Relaxed structures from a DFT study of an O vacancy near the interface of amorphous HfO2 on amorphous InGaZnO4

They can include metastable forms and reference structures, such as a clean host or a free molecule. Learned potentials proposed many of the starting structures, and made any amorphous part.

A periodic cell (Ga40Hf80In40O319Zn40, charge +2), relaxed in HSE06:
519
Lattice="11 11 0 -11 11 0 0 0 26.3517" pbc="T T T"
O -3.022 12.105 0.02
O 7.975 12.086 0.048
O -4.898 8.425 0.106
O 6.092 8.458 0.131
In -9.267 9.299 0.286
In 1.724 9.346 0.295
O 4.37 5.844 0.47
O -5.777 11.11 0.496
O 5.189 11.149 0.54
O 4.388 16.747 0.464
Ga 0.846 4.319 0.729
O -7.531 8.29 0.685
O 3.451 8.338 0.716
Ga 0.804 15.333 0.725
O -0.609 5.609 0.891
O -0.654 16.596 0.863
In -1.352 2.082 0.957
Zn -5.785 13.048 1.041
In -1.358 13.071 0.966
O 0.192 7.986 1.139
Zn 5.23 13.078 1.089
O 0.179 18.96 1.129
O -3.307 9.819 1.49
O 7.7 9.822 1.503
Zn -4.032 7.45 1.586
Zn 6.959 7.461 1.59
O -3.812 16.409 1.624
O -3.803 5.4 1.678
In -6.138 9.579 1.829
In -1.296 9.532 1.899
In 4.861 9.604 1.862
O -10.255 10.283 1.877
O 0.736 10.314 1.883
In -9.105 12.021 1.932
In -1.288 20.525 1.893
O 0.739 2.814 1.988
O 1.839 5.365 1.978
Zn -3.725 11.619 2.038
In 1.892 12.05 1.974
O 0.695 13.816 1.977
O 1.819 16.364 1.972
Zn 7.294 11.623 2.057
Ga -1.998 5.5 2.232
O -7.368 13.146 2.237
Ga -2.016 16.505 2.224
In 3.629 17.624 2.226
In 3.616 6.644 2.273
O -2.229 7.448 2.315
O 3.631 13.173 2.261
O -2.24 18.445 2.314
O -4.393 13.414 2.412
O 6.631 13.426 2.424
Ga 0.636 6.757 2.464
Ga 0.643 17.768 2.476
O -1.755 3.661 2.649
O -1.742 11.849 2.686
O 9.274 11.857 2.688
O -1.783 14.668 2.653
O -5.634 7.754 2.777
O 5.364 7.771 2.788
O -7.789 10.433 2.836
Zn 2.95 3.786 2.904
O 3.2 10.449 2.865
Zn 2.945 14.818 2.911
Zn -4.815 15.233 2.866
Zn 6.212 15.232 2.959
O 1.957 7.832 3.122
O 1.981 18.829 3.107
O -5.137 10.842 3.389
O 5.863 10.861 3.407
O 4.5 4.907 3.453
O 4.502 15.914 3.474
O -0.549 5.926 3.637
Ga -9.366 9.618 3.588
Ga 1.607 9.622 3.593
O -0.551 16.93 3.627
Zn -6.758 11.919 3.727
In 0.099 3.845 3.803
Zn 4.238 11.934 3.752
In 0.081 14.853 3.803
O -0.697 9.288 3.946
Zn -2.877 13.466 3.873
Zn 8.163 13.462 3.888
O -0.702 20.278 3.942
O -9.79 11.606 4.107
O 1.2 11.63 4.116
O -3.363 5.99 4.541
In -1.902 7.595 4.523
O -3.362 16.995 4.52
In -1.903 18.597 4.52
O 1.986 4.035 4.58
In -0.829 11.377 4.614
In 10.184 11.357 4.611
O 1.97 15.043 4.582
In -5.219 7.2 4.75
In 5.789 7.216 4.755
O 3.672 6.869 4.921
Ga -4.169 10.383 4.853
Ga 6.837 10.394 4.866
O 3.672 17.862 4.94
O -3.725 8.653 4.985
O 7.282 8.664 4.995
O -4.247 14.287 5.061
O 6.761 14.294 5.053
O -0.812 2.641 5.196
O -2.848 11.681 5.244
O -0.819 13.649 5.199
O 8.166 11.685 5.25
O -8.946 9.442 5.433
O 2.032 9.448 5.436
O -7.276 12.697 5.401
O 3.72 12.719 5.422
In 3.625 4.869 5.533
In 3.61 15.866 5.552
Ga -3.77 4.833 5.915
Ga -3.768 15.836 5.892
Ga -8.012 8.034 6.131
Ga 2.981 8.039 6.117
In -8.996 11.627 6.092
In 1.991 11.637 6.1
Zn -5.597 13.177 6.066
Zn 5.409 13.184 6.084
O -5.392 5.636 6.314
O 5.613 5.648 6.297
O -5.046 11.088 6.329
O 5.955 11.104 6.336
O -1.11 7.501 6.465
O -0.069 10.747 6.499
O -1.106 18.498 6.459
O -0.051 21.721 6.5
O -6.274 8.495 6.729
O 4.723 8.508 6.707
Zn 0.356 8.796 6.759
Zn 0.366 19.775 6.775
Ga -0.397 3.05 6.947
Ga -0.408 14.055 6.95
Ga -3.311 11.983 7.093
Ga 7.702 11.992 7.1
O 0.03 4.765 7.432
O -2.711 4.909 7.422
O 1.796 7.434 7.36
O 0.032 15.765 7.435
O -2.713 15.914 7.404
O 1.799 18.423 7.368
O 3.265 4.52 7.538
Ga -6.156 10.167 7.477
Ga 4.841 10.173 7.478
O 0.969 1.921 7.585
Ga -1.274 6.097 7.59
O 0.959 12.929 7.598
O 3.265 15.524 7.565
Ga -1.27 17.098 7.584
Zn -5.495 6.983 7.732
Zn 5.509 6.998 7.714
O -7.895 10.731 7.709
O 3.097 10.729 7.704
O -4.584 13.247 7.713
O 6.438 13.263 7.721
O -1.84 2.177 7.771
O -1.857 13.178 7.761
Zn 1.709 5.616 8.053
O -2.599 10.601 8.079
O 8.411 10.592 8.059
Zn 1.705 16.612 8.081
In -0.657 11.388 8.421
In 10.357 11.362 8.407
O -3.869 7.311 8.696
O 7.132 7.318 8.686
O 0.542 9.54 8.824
In -3.229 3.466 8.935
In -3.266 14.467 8.909
O 0.572 20.512 8.857
O -5.314 10.435 9.062
O 5.699 10.434 9.056
Zn 1.962 2.281 9.165
Ga 4.152 4.555 9.229
O 4.443 6.461 9.228
Zn 1.992 13.274 9.154
O -0.828 6.681 9.333
In -3.509 9.219 9.277
In 7.512 9.222 9.275
Ga -8.666 10.029 9.257
Ga 2.316 10.017 9.25
Ga 4.165 15.552 9.256
O 4.453 17.456 9.266
O -0.787 17.686 9.324
Zn -5.582 12.418 9.463
Zn 5.456 12.417 9.477
O -7.137 13.723 9.572
O 3.886 13.714 9.571
Ga -0.174 8.344 10.05
O -7.437 8.927 10.038
O 3.576 8.929 10.005
O -4.965 15.501 9.991
O 6.056 15.507 10.023
O 2.339 5.425 10.075
O 2.344 16.418 10.109
Ga -0.127 19.333 10.107
O -8.904 11.497 10.281
O 2.1 11.492 10.268
O 10.077 11.877 10.347
O -3.889 12.971 10.275
O 7.144 12.971 10.286
O -0.957 11.924 10.372
In -4.742 6.632 10.538
In 6.238 6.627 10.511
Ga 3.086 7.162 10.513
Ga 3.099 18.155 10.549
O -1.793 9.038 10.598
O -2.056 14.982 10.568
O -1.772 20.007 10.589
O -2.072 3.982 10.657
Ga -1.47 16.709 10.734
Ga -1.459 5.712 10.786
O 1.269 2.801 10.924
O 1.286 13.78 10.923
O 1.324 7.919 11.038
O -4.603 8.777 11.086
O 6.416 8.781 11.084
Ga -6.148 9.88 11.115
Ga 4.86 9.869 11.093
O 1.341 18.869 11.148
O -6.065 11.714 11.312
In -2.711 11.699 11.346
O 4.958 11.697 11.313
In 8.353 11.745 11.375
Zn 0.6 11.637 11.543
Ga 1.607 4.461 11.577
O -2.904 6.47 11.614
Zn -10.402 11.589 11.554
In -7.722 12.889 11.599
In 3.309 12.871 11.59
Ga 1.635 15.423 11.6
O -2.916 17.452 11.575
Zn -4.326 14.341 11.676
Zn 6.785 14.395 11.685
O 4.473 6.76 11.839
O -0.069 5.277 11.902
O -6.528 6.752 11.888
O -0.096 16.219 11.861
O 3.335 3.958 12.21
O 3.395 14.94 12.195
In -1.215 14.249 12.41
In -1.157 3.298 12.537
In -2.485 8.48 12.537
O 0.226 9.96 12.534
In -2.507 19.482 12.505
O 0.201 20.929 12.567
O -6.8 9.473 12.814
O 4.179 9.463 12.788
Ga 4.348 5.275 12.866
Ga 0.99 8.339 12.921
O -3.124 10.51 12.931
O 7.962 10.521 12.943
O -3.122 13.205 12.868
O 7.894 13.212 12.901
Ga 4.429 16.23 12.872
Ga 0.998 19.349 13.025
O -0.349 1.511 13.088
O -0.333 12.561 13.118
O -4.924 15.532 13.129
O 6.155 15.531 13.185
O -8.525 12.064 13.319
O 2.454 12.073 13.297
O -0.713 18.506 13.343
O 1.961 6.737 13.391
O -0.683 7.53 13.362
Zn -5.502 8.326 13.499
Zn 5.491 8.351 13.504
Zn -3.421 16.821 13.54
O 0.932 3.906 13.62
O 1.019 14.943 13.589
O 1.889 17.669 13.596
Zn -3.315 5.841 13.658
O 7.171 7.646 13.832
O -3.816 7.653 13.865
Zn -0.739 10.722 13.941
Zn 10.174 10.722 13.934
O -1.825 15.701 13.907
O -1.773 4.688 13.999
Hf 0.093 16.747 14.001
Hf 0.174 5.786 14.126
Zn -7.787 10.411 14.141
Zn 3.147 10.399 14.085
Hf 1.227 2.1 14.511
Hf -3.731 11.915 14.534
Hf 1.251 13.148 14.506
Hf 7.273 11.969 14.553
O 4.2 5.544 14.698
O 1.805 8.903 14.722
O 4.295 16.535 14.697
O 1.856 19.879 14.741
O -5.508 13.176 14.844
O 5.491 13.196 14.866
Hf 2.979 7.23 15.207
O -6.276 8.238 15.346
O 4.737 8.247 15.344
O -2.147 10.834 15.275
O 8.795 10.831 15.323
Hf -5.491 15.138 15.324
Hf 5.605 15.153 15.342
Hf 3.039 18.161 15.3
O -10.489 11.31 15.51
O 0.557 11.365 15.507
O -0.415 2.685 15.658
O 1.628 5.808 15.729
O -4.993 10.823 15.727
O 5.97 10.848 15.721
O -0.373 13.79 15.691
O -2.871 13.281 15.782
O 8.087 13.309 15.809
O 2.721 13.554 15.825
O 2.575 2.586 15.918
O -0.832 5.959 15.927
O -3.873 16.132 15.905
O -0.5 16.736 15.93
O -3.843 5.16 15.984
O 3.223 10.802 16.011
Hf -1.916 15.147 15.965
Hf -1.809 4.17 16.143
O -7.76 10.838 16.055
O 2.099 16.531 16.155
Hf 4.472 12.277 16.44
Hf -1.171 12.1 16.495
Hf 9.774 12.073 16.541
Hf -6.461 12.313 16.524
Hf -9.629 9.804 16.715
Hf 1.375 9.805 16.741
Hf -5.096 9.004 16.8
Hf 5.942 9.009 16.77
O -3.358 8.093 16.909
O 7.685 8.101 16.853
O -6.186 14.591 17.045
O 2.518 7.906 17.133
O -0.106 8.236 17.12
O 4.716 14.704 17.085
O 2.455 18.901 17.142
O -0.114 19.193 17.102
Hf 0.619 6.34 17.402
Hf 2.508 14.862 17.401
O 0.128 4.203 17.489
Hf 0.774 17.408 17.504
Hf 2.036 3.363 17.701
O 5.312 7.312 17.839
O -0.42 10.621 17.762
O 10.534 10.589 17.801
O 0.597 15.005 17.834
O -2.219 15.673 17.823
O -5.757 7.344 17.872
Hf -3.936 17.126 17.915
O -2.374 4.659 17.964
Hf -3.938 6.128 17.991
O -5.085 12.341 18.03
Hf -1.829 8.793 18.094
O 5.674 12.342 18.054
Hf -1.822 19.795 18.107
O -1.584 1.976 18.303
O -7.518 13.002 18.344
O -1.388 12.974 18.284
O -8.713 10.23 18.394
O 2.354 10.291 18.385
O 2.23 5.236 18.497
O 8.038 10.45 18.505
O -2.919 10.474 18.49
O 3.136 13.209 18.523
O 5.21 9.746 18.561
O -5.826 9.818 18.557
O 2.52 16.48 18.753
O 1.073 2.139 18.92
Hf 3.622 8.307 18.943
Hf -7.378 8.399 19.029
O -4.791 15.85 19.049
Hf -5.679 14.058 19.104
O 6.086 15.909 19.135
O -2.694 18.169 19.127
O -2.664 7.189 19.17
Hf 5.252 14.083 19.166
Hf -0.893 14.774 19.22
Hf -0.868 3.744 19.256
O -0.252 6.035 19.307
O -0.246 17.008 19.271
O 1.618 7.903 19.646
Hf -1.242 11.372 19.644
Hf 9.786 11.434 19.657
O 1.687 18.805 19.714
Hf -4.607 11.189 19.757
Hf 6.409 11.156 19.752
Hf -8.377 11.746 19.766
O -0.963 9.145 19.938
Hf 2.818 11.629 19.866
O -0.95 19.971 19.962
O 6.916 13.362 20.13
O -4.042 13.378 20.16
O 3.829 6.767 20.255
Hf 1.633 5.933 20.358
O -6.333 12.196 20.428
Hf 1.505 16.801 20.445
O -2.198 4.658 20.502
O 0.736 11.193 20.531
O 4.69 12.216 20.475
O -2.192 15.71 20.466
O 3.342 9.729 20.598
O -7.873 9.847 20.631
O -10.374 11.132 20.623
O -1.149 2.198 20.745
O -6.698 7.445 20.662
O -1.066 13.156 20.671
O 0.642 14.994 20.719
O 0.624 4.126 20.759
O -6.592 14.797 20.808
Hf -1.633 6.542 20.903
O -2.805 11.126 20.917
O 8.209 11.116 20.909
O 4.386 14.848 20.859
Hf -1.67 17.633 20.872
Hf 0.778 9.126 21.065
Hf 0.84 20.11 21.059
O -4.918 9.83 21.442
O 2.408 12.966 21.424
O 6.066 9.883 21.453
O -8.594 12.97 21.45
Hf -3.396 3.497 21.648
Hf -3.419 14.574 21.643
O 0.218 7.087 21.712
O 0.196 18.01 21.746
Hf 4.521 5.613 21.827
O -2.944 7.764 21.841
Hf 4.642 16.719 21.8
O -2.997 18.797 21.826
Hf 0.519 2.341 21.856
Hf 0.508 13.247 21.892
O -4.418 5.228 22.138
O -4.488 16.255 22.116
O 2.559 16.903 22.124
O 2.44 5.795 22.199
Hf -6.745 9.214 22.282
Hf -3.012 9.7 22.348
Hf 4.265 9.342 22.406
Hf 8.002 9.736 22.38
Hf -6.765 13.258 22.355
Hf 4.216 13.369 22.399
O 2.162 8.713 22.586
O -0.812 9.554 22.553
O 2.134 19.682 22.622
O -0.86 20.518 22.586
O -1.993 5.593 22.837
O -2.067 16.59 22.798
O 5.046 7.43 22.902
O -6.839 11.185 22.866
O 4.113 11.278 22.929
O 6.243 13.447 22.895
O -4.728 13.456 22.888
O -5.871 7.364 23.117
O -2.135 13.844 23.07
O -2.194 2.858 23.165
O 4.148 4.2 23.3
O 4.191 15.29 23.303
O 0.639 0.831 23.449
Hf -3.691 6.698 23.543
Hf 1.532 7.016 23.503
O 0.683 11.811 23.466
O 0.489 14.398 23.545
Hf -3.75 17.721 23.492
Hf 1.541 17.999 23.525
O 0.473 3.402 23.557
O -2.412 11.09 23.962
O 8.565 11.096 23.998
O -3.693 8.749 24.076
O 7.223 8.763 24.065
Hf -1.264 4.392 24.313
O -7.718 13.017 24.32
Hf -1.282 15.396 24.254
Hf -0.527 10.403 24.379
Hf -3.488 12.905 24.435
O 3.295 13.139 24.364
Hf -0.531 21.413 24.37
O -6.971 9.249 24.513
Hf 7.45 12.955 24.52
O 0.111 6.034 24.605
O 4.021 9.328 24.577
O -4.816 11.34 24.604
O 6.168 11.343 24.636
O 0.079 17.018 24.582
O 2.976 6.43 24.733
O 5.851 5.928 24.834
O 2.966 17.372 24.753
O -5.068 5.856 24.89
O 0.664 8.649 24.917
Hf -6.824 11.215 24.921
O 0.653 19.617 24.914
Hf 1.247 2.034 25.003
Hf 4.174 11.308 24.994
Hf 1.221 13.063 25.031
O -2.476 6.375 25.224
O -2.523 17.404 25.183
Hf 3.961 4.437 25.273
Hf -6.371 7.423 25.35
O -2.86 14.663 25.319
Hf 3.968 15.37 25.276
Hf 4.591 7.485 25.411
O -2.803 3.643 25.452
Hf -3.669 10.02 25.773
Hf 7.342 10.026 25.779
O -0.136 0.764 25.93
O -0.282 3.307 25.939
Hf -0.836 7.273 25.87
O -1.663 9.247 25.86
O -0.154 11.767 25.917
O 5.503 14.137 25.853
O -5.557 14.245 25.921
O -0.329 14.31 25.92
Hf -0.865 18.261 25.852
O -1.675 20.237 25.851
O 2.244 3.696 26.022
O 2.211 14.701 26.044
Zn -4.175 4.759 26.245
O -8.578 11.331 26.157
O 2.405 11.401 26.178
Zn -4.18 15.795 26.171
